Relaxed structures: Fm-3m TiN(100) on P4/ncc Sr3SiO5(101)

10 cells of TiN(100) on 1 of Sr3SiO5(101), with [01-3] along [010]; the film is strained by +3.1% and −4.3% in the plane and +0.5% along its normal. The learned potential PET-MAD placed the film on the substrate, for up to three pairs of terminations. DFT then relaxed up to 6 Å on each side of the interface, with the rest of the substrate held and the rest of the film rigid, and the same atoms of each slab alone.

The interface (60 N, 70 O, 14 Si, 42 Sr and 60 Ti atoms), relaxed in r2SCAN+rVV10:
246
Lattice="6.9025 0 0 0 12.8065 0 0 0 46.08" pbc="T T F"
O 0.039 10.204 7.017
O 4.913 7.38 7.101
O 1.435 1.945 7.209
Sr 4.877 10.963 7.501
Sr 1.24 4.508 7.748
O 6.032 0.419 7.794
O 2.392 6.673 7.762
Sr 0.262 8.153 7.87
O 6.032 3.084 8.009
Si 3.61 7.797 7.973
O 3.035 9.324 7.983
Si 0.074 1.722 8.081
Sr 3.732 1.694 8.218
Sr 1.332 11.625 8.176
Sr 4.837 5.219 8.482
O 3.433 12.399 9.184
O 2.819 3.827 9.428
O 0.006 5.536 9.538
O 4.115 7.47 9.517
O 0.599 1.483 9.628
O 5.654 10.284 9.818
Sr 2.15 6.468 10.543
O 0.731 8.526 10.485
Sr 5.641 12.787 10.538
Sr 3.366 9.832 10.7
O 4.463 2.217 10.756
O 0.984 11.162 10.831
Si 3.455 3.498 10.915
Si 6.835 9.906 10.869
Sr 6.849 3.432 11.014
Sr 2.138 0.495 11.277
O 4.251 4.858 11.318
Sr 5.6 7.003 11.317
O 2.375 3.058 12.062
O 3.451 7.875 12.217
O 6.178 9.651 12.358
O 4.176 12.027 12.38
O 0 0.997 12.521
O 1.076 5.813 12.676
Sr 4.731 1.924 13.447
Sr 1.28 8.327 13.447
O 6.178 3.948 13.452
O 2.375 10.541 13.748
Si 0 5.366 13.822
Sr 3.451 5.429 13.782
Si 3.451 11.769 13.822
O 5.826 6.595 13.897
Sr 0 11.706 13.863
O 2.726 0.381 14.193
Sr 1.28 2.405 14.198
Sr 4.731 8.808 14.198
O 4.527 11.322 14.969
O 3.451 3.332 15.124
O 0.725 5.108 15.265
O 2.726 7.484 15.287
O 0 9.26 15.428
O 5.826 1.27 15.583
Sr 5.623 3.784 16.354
Sr 2.172 10.187 16.354
O 0.725 12.211 16.359
Si 0 0.823 16.73
Sr 3.451 0.886 16.689
O 4.527 5.997 16.655
Si 3.451 7.226 16.73
O 1.076 2.051 16.804
Sr 0 7.163 16.77
Sr 2.172 4.265 17.105
O 4.176 8.644 17.1
Sr 5.623 10.668 17.105
O 2.375 6.779 17.876
O 3.451 11.595 18.031
O 6.178 0.565 18.172
O 4.176 2.941 18.194
O 0 4.717 18.335
O 1.076 9.534 18.49
Sr 4.731 5.644 19.261
O 6.178 7.668 19.266
Sr 1.28 12.048 19.261
O 2.375 1.454 19.562
Si 3.451 2.683 19.637
Si 0 9.086 19.637
Sr 3.451 9.15 19.596
Sr 0 2.62 19.677
O 5.826 10.315 19.711
O 2.726 4.101 20.007
Sr 1.28 6.125 20.012
Sr 4.731 12.528 20.012
O 4.527 2.236 20.783
O 3.451 7.052 20.938
O 0.725 8.828 21.079
O 2.726 11.204 21.101
O 0.01 0.212 21.21
O 5.829 5.001 21.561
O 0.791 3.173 22.136
Sr 2.111 1.088 22.214
Sr 5.626 7.52 22.166
Sr 3.447 4.632 22.532
Sr 6.836 10.877 22.528
Si 0.068 4.539 22.642
O 4.42 9.694 22.575
Si 3.433 10.998 22.553
O 1.126 5.785 22.75
O 4.218 12.402 22.814
Sr 5.641 1.578 22.88
Sr 2.236 8.066 22.902
O 2.269 10.765 23.662
O 4.129 6.671 23.855
O 3.474 2.406 24.017
O 0.053 8.441 24.121
O 6.391 4.208 24.154
O 0.657 0.852 24.3
O 6.214 11.347 24.829
Sr 4.913 9.21 25.199
Sr 1.501 3.021 25.275
Sr 0.358 6.464 25.399
Si 3.64 6.482 25.411
Si 6.803 12.728 25.445
Sr 3.367 12.763 25.366
O 2.93 5.017 25.528
O 2.585 7.717 25.652
Sr 4.834 3.312 25.84
Sr 1.375 9.91 25.77
O 5.599 0.837 26.092
O 4.994 6.729 26.292
O 3.625 10.702 26.401
O 1.123 12.283 26.422
Ti 3.795 10.781 28.212
N 0.368 7.551 28.275
Ti 5.286 0.554 28.433
N 4.533 2.49 28.365
N 1.748 3.735 28.357
N 5.874 4.974 28.375
Ti 5.159 6.868 28.404
N 4.509 8.838 28.414
N 1.726 10.107 28.395
N 5.906 11.403 28.382
Ti 1.08 12.08 28.432
N 3.174 12.723 28.385
N 0.4 1.205 28.463
N 3.106 6.273 28.454
Ti 2.468 8.181 28.538
Ti 2.45 1.817 28.569
Ti 6.639 3.102 28.615
Ti 3.748 4.378 28.63
Ti 1.07 5.643 28.603
Ti 6.535 9.481 28.59
N 5.219 0.529 30.509
N 2.457 1.802 30.537
N 5.196 6.941 30.52
N 2.424 8.218 30.531
N 6.581 9.495 30.533
Ti 1.774 10.155 30.543
N 3.828 10.768 30.513
Ti 5.866 11.42 30.549
N 1.077 12.048 30.523
Ti 3.181 12.684 30.548
Ti 0.382 1.134 30.595
Ti 4.537 2.43 30.568
N 6.599 3.09 30.569
Ti 1.758 3.723 30.615
N 3.82 4.361 30.585
Ti 5.87 5.025 30.583
N 1.061 5.649 30.558
Ti 3.16 6.314 30.6
Ti 0.334 7.56 30.561
Ti 4.502 8.861 30.55
Ti 5.218 0.516 32.631
Ti 5.202 6.927 32.645
Ti 2.45 8.217 32.627
Ti 6.588 9.496 32.626
Ti 1.08 12.053 32.632
N 0.376 1.165 32.702
Ti 2.452 1.795 32.651
N 4.524 2.444 32.696
Ti 6.59 3.09 32.66
N 1.756 3.729 32.707
Ti 3.815 4.37 32.654
N 5.891 5.009 32.698
Ti 1.063 5.662 32.652
N 3.136 6.294 32.707
N 0.37 7.574 32.687
N 4.513 8.856 32.686
N 1.757 10.133 32.687
Ti 3.81 10.774 32.664
N 5.896 11.41 32.684
N 3.147 12.688 32.683
N 5.209 0.526 34.78
Ti 0.374 1.167 34.809
N 2.448 1.807 34.78
Ti 4.516 2.448 34.809
N 6.589 3.087 34.78
Ti 1.755 3.729 34.809
N 3.828 4.368 34.78
Ti 5.896 5.009 34.809
N 1.067 5.649 34.78
Ti 3.135 6.29 34.809
N 5.209 6.929 34.78
Ti 0.374 7.571 34.809
N 2.448 8.21 34.78
Ti 4.516 8.851 34.809
N 6.589 9.491 34.78
Ti 1.755 10.132 34.809
N 3.828 10.771 34.78
Ti 5.896 11.413 34.809
N 1.067 12.052 34.78
Ti 3.135 12.693 34.809
Ti 5.208 0.527 36.894
N 0.379 1.166 36.916
Ti 2.447 1.807 36.894
N 4.52 2.447 36.916
Ti 6.589 3.088 36.894
N 1.759 3.728 36.916
Ti 3.828 4.369 36.894
N 5.901 5.008 36.916
Ti 1.067 5.649 36.894
N 3.14 6.289 36.916
Ti 5.208 6.93 36.894
N 0.379 7.57 36.916
Ti 2.447 8.211 36.894
N 4.52 8.85 36.916
Ti 6.589 9.491 36.894
N 1.759 10.131 36.916
Ti 3.828 10.772 36.894
N 5.901 11.411 36.916
Ti 1.067 12.053 36.894
N 3.14 12.692 36.916
Ti 0.378 1.167 38.902
Ti 4.52 2.447 38.902
Ti 1.759 3.728 38.902
Ti 5.9 5.009 38.902
Ti 3.139 6.289 38.902
Ti 0.378 7.57 38.902
Ti 4.52 8.851 38.902
Ti 1.759 10.131 38.902
Ti 5.9 11.412 38.902
Ti 3.139 12.693 38.902
N 5.212 0.528 39.093
N 2.451 1.808 39.093
N 6.593 3.089 39.093
N 3.832 4.37 39.093
N 1.071 5.65 39.093
N 5.212 6.931 39.093
N 2.451 8.211 39.093
N 6.593 9.492 39.093
N 3.832 10.773 39.093
N 1.071 12.053 39.093

The slab of P4/ncc Sr3SiO5(101) alone (70 O, 14 Si and 42 Sr atoms), relaxed in r2SCAN+rVV10:
126
Lattice="6.9025 0 0 0 12.8065 0 0 0 33.6" pbc="T T F"
O 0.039 10.204 7.088
O 4.913 7.38 7.172
O 1.435 1.945 7.28
Sr 4.877 10.963 7.572
Sr 1.24 4.508 7.818
O 2.392 6.673 7.833
O 6.032 0.419 7.865
Sr 0.262 8.153 7.941
Si 3.61 7.797 8.044
O 6.032 3.084 8.08
O 3.035 9.324 8.054
Si 0.074 1.722 8.152
Sr 1.332 11.625 8.246
Sr 3.732 1.694 8.288
Sr 4.837 5.219 8.552
O 3.433 12.399 9.255
O 2.819 3.827 9.498
O 0.006 5.536 9.609
O 4.115 7.47 9.588
O 0.599 1.483 9.698
O 5.654 10.284 9.889
Sr 2.15 6.468 10.613
O 0.731 8.526 10.555
Sr 5.641 12.787 10.609
O 4.463 2.217 10.827
Sr 3.366 9.832 10.77
Si 6.835 9.906 10.94
O 0.984 11.162 10.902
Si 3.455 3.498 10.985
Sr 6.849 3.432 11.084
Sr 2.138 0.495 11.348
O 4.251 4.858 11.389
Sr 5.6 7.003 11.387
O 2.375 3.058 12.133
O 3.451 7.875 12.288
O 6.178 9.651 12.429
O 4.176 12.027 12.45
O 0 0.997 12.591
O 1.076 5.813 12.746
Sr 4.731 1.924 13.518
O 6.178 3.948 13.523
Sr 1.28 8.327 13.518
O 2.375 10.541 13.819
Si 0 5.366 13.893
Sr 3.451 5.429 13.853
Sr 0 11.706 13.934
Si 3.451 11.769 13.893
O 5.826 6.595 13.967
O 2.726 0.381 14.264
Sr 1.28 2.405 14.269
Sr 4.731 8.808 14.269
O 4.527 11.322 15.04
O 3.451 3.332 15.195
O 0.725 5.108 15.336
O 2.726 7.484 15.358
O 0 9.26 15.499
O 5.826 1.27 15.653
Sr 5.623 3.784 16.425
Sr 2.172 10.187 16.425
O 0.725 12.211 16.43
O 4.527 5.997 16.726
Si 0 0.823 16.8
Sr 3.451 0.886 16.76
Sr 0 7.163 16.841
Si 3.451 7.226 16.8
O 1.076 2.051 16.875
Sr 2.172 4.265 17.176
O 4.176 8.644 17.171
Sr 5.623 10.668 17.176
O 2.375 6.779 17.947
O 3.451 11.595 18.102
O 6.178 0.565 18.243
O 4.176 2.941 18.265
O 0 4.717 18.406
O 1.076 9.534 18.561
Sr 4.731 5.644 19.332
O 6.178 7.668 19.337
Sr 1.28 12.048 19.332
O 2.375 1.454 19.633
Sr 0 2.62 19.748
Si 3.451 2.683 19.707
Si 0 9.086 19.707
Sr 3.451 9.15 19.667
O 5.826 10.315 19.782
O 2.726 4.101 20.078
Sr 1.28 6.125 20.083
Sr 4.731 12.528 20.083
O 4.527 2.236 20.854
O 3.451 7.052 21.009
O 0.725 8.828 21.15
O 6.887 0.225 21.202
O 2.726 11.204 21.172
O 5.811 4.95 21.556
Sr 2.159 1.042 22.189
O 0.835 3.188 22.25
Sr 5.596 7.538 22.257
Sr 3.389 4.614 22.513
Si 0.028 4.541 22.665
O 4.439 9.677 22.682
Si 3.399 10.943 22.653
O 1.024 5.834 22.79
Sr 6.832 11.028 22.792
Sr 5.609 1.587 22.966
Sr 2.193 8.066 22.996
O 4.218 12.318 23.018
O 2.225 10.583 23.718
O 4.058 6.552 23.906
O 0.656 0.524 23.959
O 3.477 2.495 23.997
O 6.325 4.206 24.161
O 6.895 8.451 24.339
Sr 1.401 2.803 25.05
Sr 0.302 6.356 25.341
Sr 4.787 9.221 25.356
Si 0.163 0.22 25.511
O 2.591 4.958 25.535
Si 3.543 6.318 25.456
O 6.46 11.511 25.513
Sr 3.744 12.683 25.63
O 5.873 1.365 25.732
O 2.604 7.628 25.74
Sr 4.709 3.533 25.796
Sr 1.434 9.908 26.018
O 4.901 6.088 26.329
O 1.474 0.616 26.38
O 3.498 10.647 26.518

The strained slab of Fm-3m TiN(100) alone (60 N and 60 Ti atoms), relaxed in r2SCAN+rVV10:
120
Lattice="6.9025 0 0 0 12.8065 0 0 0 24" pbc="T T F"
N 0.381 1.16 6.651
N 4.522 2.441 6.651
N 1.761 3.721 6.651
N 5.903 5.002 6.651
N 3.142 6.283 6.651
N 0.381 7.563 6.651
N 4.522 8.844 6.651
N 1.762 10.125 6.651
N 5.903 11.405 6.651
N 3.142 12.686 6.651
Ti 5.213 0.52 6.828
Ti 2.452 1.801 6.828
Ti 6.593 3.081 6.828
Ti 3.833 4.362 6.828
Ti 1.072 5.643 6.828
Ti 5.213 6.923 6.828
Ti 2.452 8.204 6.828
Ti 6.594 9.485 6.828
Ti 3.832 10.765 6.828
Ti 1.072 12.046 6.828
N 5.213 0.52 8.807
Ti 0.381 1.16 8.85
N 2.452 1.801 8.807
Ti 4.523 2.441 8.85
N 6.594 3.081 8.807
Ti 1.762 3.722 8.85
N 3.833 4.362 8.807
Ti 5.903 5.002 8.85
N 1.072 5.643 8.807
N 5.213 6.923 8.807
Ti 0.382 7.564 8.85
N 2.452 8.204 8.807
Ti 4.523 8.845 8.85
N 6.594 9.485 8.807
Ti 1.762 10.125 8.85
N 3.833 10.765 8.807
Ti 5.904 11.405 8.85
N 1.072 12.046 8.806
Ti 3.143 6.283 8.85
Ti 3.143 12.686 8.85
Ti 5.213 0.52 10.907
Ti 2.452 1.8 10.907
Ti 6.594 3.081 10.907
Ti 3.833 4.362 10.907
Ti 1.072 5.643 10.906
Ti 5.213 6.923 10.907
Ti 2.452 8.204 10.907
Ti 6.594 9.484 10.906
Ti 3.833 10.765 10.907
Ti 1.071 12.046 10.906
N 0.382 1.16 10.968
N 4.523 2.441 10.968
N 1.762 3.722 10.968
N 5.904 5.002 10.968
N 3.143 6.283 10.968
N 0.382 7.564 10.968
N 4.523 8.844 10.968
N 1.762 10.125 10.968
N 5.904 11.406 10.968
N 3.143 12.686 10.968
N 5.215 0.52 13.047
N 2.454 1.8 13.047
N 6.596 3.081 13.047
N 3.835 4.362 13.047
N 1.074 5.642 13.047
N 5.215 6.923 13.047
N 2.454 8.204 13.047
N 6.596 9.484 13.047
N 3.835 10.765 13.047
N 1.074 12.046 13.047
Ti 0.38 1.161 13.077
Ti 4.522 2.442 13.077
Ti 1.761 3.722 13.077
Ti 5.902 5.003 13.077
Ti 3.141 6.284 13.077
Ti 0.38 7.564 13.077
Ti 4.522 8.845 13.077
Ti 1.761 10.126 13.077
Ti 5.902 11.406 13.077
Ti 3.141 12.687 13.077
Ti 5.215 0.52 15.162
N 0.385 1.16 15.184
Ti 2.454 1.801 15.162
N 4.526 2.441 15.184
Ti 6.595 3.082 15.162
N 1.765 3.721 15.184
Ti 3.834 4.362 15.162
N 5.907 5.002 15.184
Ti 1.073 5.643 15.162
N 3.146 6.283 15.184
Ti 5.215 6.924 15.162
N 0.385 7.563 15.184
Ti 2.454 8.204 15.162
N 4.526 8.844 15.184
Ti 6.595 9.485 15.162
N 1.765 10.125 15.184
Ti 3.834 10.765 15.162
N 5.907 11.405 15.184
Ti 1.073 12.046 15.162
N 3.146 12.686 15.184
Ti 0.385 1.161 17.17
Ti 4.526 2.441 17.17
Ti 1.765 3.722 17.17
Ti 5.907 5.002 17.17
Ti 3.146 6.283 17.17
Ti 0.385 7.564 17.17
Ti 4.526 8.844 17.17
Ti 1.765 10.125 17.17
Ti 5.907 11.406 17.17
Ti 3.146 12.686 17.17
N 5.219 0.521 17.361
N 2.458 1.802 17.361
N 6.599 3.083 17.361
N 3.838 4.363 17.361
N 1.077 5.644 17.361
N 5.219 6.925 17.361
N 2.458 8.205 17.361
N 6.599 9.486 17.361
N 3.838 10.766 17.361
N 1.077 12.047 17.361

The interface (60 N, 70 O, 14 Si, 42 Sr and 60 Ti atoms), relaxed in r2SCAN+rVV10:
246
Lattice="6.9025 0 0 0 12.8065 0 0 0 46.08" pbc="T T F"
O 3.534 3.871 6.909
O 4.79 8.494 7.149
O 1.488 1.2 7.281
Sr 1.462 4.569 7.435
O 2.409 6.963 7.74
Sr 4.686 11.008 7.782
O 5.939 0.323 7.901
Sr 3.76 1.854 7.979
Si 0.165 1.524 8.144
O 6.424 3.02 8.126
Si 3.482 8.158 8.072
Sr 4.738 5.146 8.316
Sr 0.108 8.036 8.34
O 2.616 9.567 8.279
Sr 1.379 11.719 8.549
O 6.867 5.875 9.382
O 3.454 12.253 9.386
O 4.155 7.676 9.505
O 2.54 3.96 9.634
O 0.629 1.247 9.715
O 5.985 10.261 9.701
Sr 5.593 0.062 10.62
Sr 2.205 6.45 10.567
O 4.439 2.294 10.7
O 0.827 8.516 10.705
Sr 0.039 3.459 10.834
Sr 3.406 9.89 10.932
Si 3.406 3.544 10.952
Si 0.044 9.915 10.997
O 1.066 11.172 11.082
Sr 2.171 0.564 11.412
O 4.243 4.891 11.354
Sr 5.581 6.952 11.36
O 2.375 3.058 12.124
O 3.451 7.875 12.279
O 6.178 9.651 12.42
O 4.176 12.027 12.442
O 0 0.997 12.583
O 1.076 5.813 12.738
Sr 4.731 1.924 13.509
O 6.178 3.948 13.514
Sr 1.28 8.327 13.509
Sr 3.451 5.429 13.844
O 2.375 10.541 13.81
Si 0 5.366 13.884
Sr 0 11.706 13.925
Si 3.451 11.769 13.884
O 5.826 6.595 13.959
O 2.726 0.381 14.254
Sr 1.28 2.405 14.26
Sr 4.731 8.808 14.26
O 4.527 11.322 15.031
O 3.451 3.332 15.186
O 0.725 5.108 15.327
O 2.726 7.484 15.349
O 0 9.26 15.49
O 5.826 1.27 15.645
Sr 5.623 3.784 16.416
Sr 2.172 10.187 16.416
O 0.725 12.211 16.421
O 4.527 5.997 16.717
Si 0 0.823 16.791
Sr 3.451 0.886 16.751
Sr 0 7.163 16.832
Si 3.451 7.226 16.791
O 1.076 2.051 16.866
Sr 2.172 4.265 17.167
O 4.176 8.644 17.162
Sr 5.623 10.668 17.167
O 2.375 6.779 17.938
O 3.451 11.595 18.093
O 6.178 0.565 18.234
O 4.176 2.941 18.256
O 0 4.717 18.397
O 1.076 9.534 18.552
Sr 4.731 5.644 19.323
O 6.178 7.668 19.328
Sr 1.28 12.048 19.323
O 2.375 1.454 19.624
Sr 0 2.62 19.739
Si 3.451 2.683 19.698
Si 0 9.086 19.698
Sr 3.451 9.15 19.658
O 5.826 10.315 19.773
O 2.726 4.101 20.069
Sr 1.28 6.125 20.074
Sr 4.731 12.528 20.074
O 4.527 2.236 20.845
O 3.451 7.052 21
O 0.725 8.828 21.141
O 0.007 0.181 21.247
O 2.726 11.204 21.163
O 5.999 5.067 21.366
Sr 2.118 1.025 22.223
O 0.831 3.139 22.201
Sr 5.631 7.532 22.228
Si 0.022 4.505 22.587
Sr 3.553 4.62 22.596
O 4.415 9.651 22.626
Sr 6.793 10.921 22.647
Si 3.452 10.965 22.613
Sr 5.622 1.583 22.914
O 4.293 12.334 22.861
O 1.095 5.689 22.965
Sr 2.213 8.017 22.988
O 5.971 4.095 23.839
O 2.359 10.754 23.818
O 4.156 6.679 23.91
O 3.448 2.188 24.049
O 6.899 8.47 24.248
O 0.582 0.712 24.257
Sr 1.394 2.997 25.021
O 6.129 11.323 25.061
Sr 4.888 9.203 25.336
Sr 3.446 12.796 25.416
Sr 0.323 6.286 25.507
Si 3.658 6.517 25.469
Si 6.812 12.732 25.54
O 2.937 5.066 25.592
O 2.611 7.781 25.651
Sr 1.284 9.867 25.842
Sr 4.726 3.286 25.856
O 5.658 0.887 26.198
O 5.001 6.83 26.367
O 1.211 12.35 26.445
O 6.867 3.917 26.547
Ti 6.849 3.505 28.334
N 3.333 0.213 28.384
N 4.709 2.815 28.435
N 0.55 7.882 28.36
N 4.679 9.171 28.391
N 1.905 10.42 28.45
Ti 5.467 0.889 28.48
N 0.576 1.529 28.51
Ti 5.312 7.219 28.509
N 6.073 11.72 28.484
Ti 1.224 12.352 28.493
Ti 2.599 2.12 28.64
N 1.966 4.076 28.551
N 6.072 5.356 28.641
N 3.288 6.597 28.569
Ti 2.646 8.507 28.647
Ti 3.99 11.097 28.61
Ti 3.963 4.703 28.724
Ti 1.284 5.991 28.733
Ti 6.721 9.801 28.684
Ti 3.324 0.216 30.626
N 5.382 0.858 30.578
Ti 0.531 1.491 30.634
N 2.634 2.131 30.606
Ti 4.762 2.772 30.628
N 6.775 3.418 30.632
N 5.38 7.256 30.62
N 2.61 8.541 30.63
N 6.751 9.82 30.634
Ti 1.915 10.467 30.636
N 3.999 11.098 30.591
Ti 6.08 11.769 30.641
N 1.254 12.386 30.596
Ti 1.89 4.025 30.703
N 3.997 4.681 30.669
Ti 6.08 5.339 30.682
N 1.258 5.981 30.675
Ti 3.351 6.632 30.707
Ti 0.511 7.886 30.669
Ti 4.692 9.17 30.655
Ti 5.395 0.859 32.709
Ti 2.624 2.123 32.721
Ti 4.013 4.692 32.738
Ti 1.24 5.974 32.748
Ti 5.379 7.261 32.749
Ti 2.623 8.542 32.724
Ti 6.769 9.824 32.73
Ti 3.993 11.107 32.719
Ti 1.242 12.38 32.718
N 3.318 0.213 32.762
N 0.55 1.494 32.769
N 4.702 2.771 32.776
Ti 6.769 3.411 32.775
N 1.933 4.049 32.799
N 6.077 5.332 32.798
N 3.315 6.617 32.803
N 0.552 7.9 32.782
N 4.695 9.185 32.772
N 1.93 10.463 32.772
N 6.073 11.743 32.772
Ti 3.313 0.214 34.897
N 5.387 0.853 34.867
Ti 0.552 1.495 34.897
N 2.626 2.134 34.867
Ti 4.694 2.775 34.897
N 6.768 3.415 34.867
Ti 1.933 4.056 34.897
N 4.007 4.695 34.867
Ti 6.074 5.337 34.897
N 1.246 5.976 34.867
Ti 3.313 6.617 34.897
N 5.387 7.257 34.867
Ti 0.552 7.898 34.897
N 2.626 8.537 34.867
Ti 4.694 9.179 34.897
N 6.768 9.818 34.867
Ti 1.933 10.459 34.897
N 4.007 11.099 34.867
Ti 6.074 11.74 34.897
N 1.246 12.379 34.867
N 3.318 0.213 37.003
Ti 5.387 0.854 36.981
N 0.557 1.494 37.003
Ti 2.626 2.135 36.981
N 4.698 2.774 37.003
Ti 6.767 3.415 36.981
N 1.937 4.055 37.003
Ti 4.006 4.696 36.981
N 6.079 5.336 37.003
Ti 1.245 5.976 36.981
N 3.318 6.616 37.003
Ti 5.387 7.257 36.981
N 0.557 7.897 37.003
Ti 2.626 8.538 36.981
N 4.698 9.177 37.003
Ti 6.767 9.819 36.981
N 1.937 10.458 37.003
Ti 4.006 11.099 36.981
N 6.079 11.739 37.003
Ti 1.245 12.38 36.981
Ti 3.318 0.213 38.989
Ti 0.557 1.494 38.989
Ti 4.698 2.775 38.989
Ti 1.937 4.055 38.989
Ti 6.079 5.336 38.989
Ti 3.318 6.617 38.989
Ti 0.557 7.897 38.989
Ti 4.698 9.178 38.989
Ti 1.937 10.459 38.989
Ti 6.079 11.739 38.989
N 5.391 0.855 39.181
N 2.63 2.136 39.181
N 6.771 3.416 39.181
N 4.01 4.697 39.181
N 1.249 5.977 39.181
N 5.391 7.258 39.181
N 2.63 8.539 39.181
N 6.771 9.819 39.181
N 4.01 11.1 39.181
N 1.249 12.381 39.181

The slab of P4/ncc Sr3SiO5(101) alone (70 O, 14 Si and 42 Sr atoms), relaxed in r2SCAN+rVV10:
126
Lattice="6.9025 0 0 0 12.8065 0 0 0 33.6" pbc="T T F"
O 3.534 3.871 6.963
O 4.79 8.494 7.203
O 1.488 1.2 7.335
Sr 1.462 4.569 7.489
O 2.409 6.963 7.794
Sr 4.686 11.008 7.836
O 5.939 0.323 7.955
Sr 3.76 1.854 8.033
Si 3.482 8.158 8.126
Si 0.165 1.524 8.198
O 6.424 3.02 8.18
O 2.616 9.567 8.333
Sr 4.738 5.146 8.37
Sr 0.108 8.036 8.393
Sr 1.379 11.719 8.603
O 6.867 5.875 9.435
O 3.454 12.253 9.44
O 4.155 7.676 9.559
O 2.54 3.96 9.688
O 0.629 1.247 9.768
O 5.985 10.261 9.755
Sr 2.205 6.45 10.621
Sr 5.593 0.062 10.674
O 4.439 2.294 10.753
O 0.827 8.516 10.759
Sr 0.039 3.459 10.887
Si 3.406 3.544 11.005
Sr 3.406 9.89 10.986
Si 0.044 9.915 11.051
O 1.066 11.172 11.136
O 4.243 4.891 11.408
Sr 5.581 6.952 11.413
Sr 2.171 0.564 11.466
O 2.375 3.058 12.178
O 3.451 7.875 12.333
O 6.178 9.651 12.474
O 4.176 12.027 12.495
O 0 0.997 12.636
O 1.076 5.813 12.791
Sr 4.731 1.924 13.562
O 6.178 3.948 13.568
Sr 1.28 8.327 13.562
Si 0 5.366 13.938
Sr 3.451 5.429 13.898
O 2.375 10.541 13.864
Si 3.451 11.769 13.938
O 5.826 6.595 14.012
Sr 0 11.706 13.979
O 2.726 0.381 14.308
Sr 1.28 2.405 14.314
Sr 4.731 8.808 14.314
O 4.527 11.322 15.085
O 3.451 3.332 15.24
O 0.725 5.108 15.381
O 2.726 7.484 15.402
O 0 9.26 15.543
O 5.826 1.27 15.698
Sr 5.623 3.784 16.469
Sr 2.172 10.187 16.469
O 0.725 12.211 16.475
Si 0 0.823 16.845
Sr 3.451 0.886 16.805
O 4.527 5.997 16.771
Si 3.451 7.226 16.845
O 1.076 2.051 16.919
Sr 0 7.163 16.886
Sr 2.172 4.265 17.221
O 4.176 8.644 17.215
Sr 5.623 10.668 17.221
O 2.375 6.779 17.992
O 3.451 11.595 18.147
O 6.178 0.565 18.288
O 4.176 2.941 18.309
O 0 4.717 18.451
O 1.076 9.534 18.605
Sr 4.731 5.644 19.377
O 6.178 7.668 19.382
Sr 1.28 12.048 19.377
O 2.375 1.454 19.678
Sr 3.451 9.15 19.712
Sr 0 2.62 19.793
Si 3.451 2.683 19.752
Si 0 9.086 19.752
O 5.826 10.315 19.826
O 2.726 4.101 20.122
Sr 1.28 6.125 20.128
Sr 4.731 12.528 20.128
O 4.527 2.236 20.899
O 3.451 7.052 21.054
O 0.011 0.234 21.235
O 0.725 8.828 21.195
O 2.726 11.204 21.216
O 6.023 5.016 21.398
Sr 2.147 1.08 22.248
Sr 5.633 7.477 22.209
O 0.857 3.155 22.389
O 4.529 9.668 22.523
Si 3.517 10.931 22.626
Sr 6.857 10.978 22.648
Si 6.893 4.513 22.685
Sr 3.488 4.584 22.817
O 4.33 12.319 22.905
Sr 5.672 1.602 23.038
O 1.006 5.747 23.049
Sr 2.156 7.992 23.013
O 5.874 4.102 23.89
O 4.099 6.799 23.914
O 2.578 10.589 23.937
O 0.685 0.278 24.036
O 0.013 8.64 24.231
O 3.428 2.145 24.254
Sr 4.832 9.152 25.07
Sr 1.286 2.885 25.29
Sr 3.623 12.804 25.285
O 6.054 11.306 25.398
O 3.001 5.043 25.527
Si 3.638 6.542 25.489
Si 0.064 12.696 25.516
Sr 0.329 6.242 25.646
O 2.504 7.743 25.716
O 5.948 1.134 25.83
Sr 1.248 9.867 25.844
Sr 4.912 3.491 26.141
O 4.955 6.901 26.351
O 1.385 12.382 26.424
O 0.079 4.202 26.638
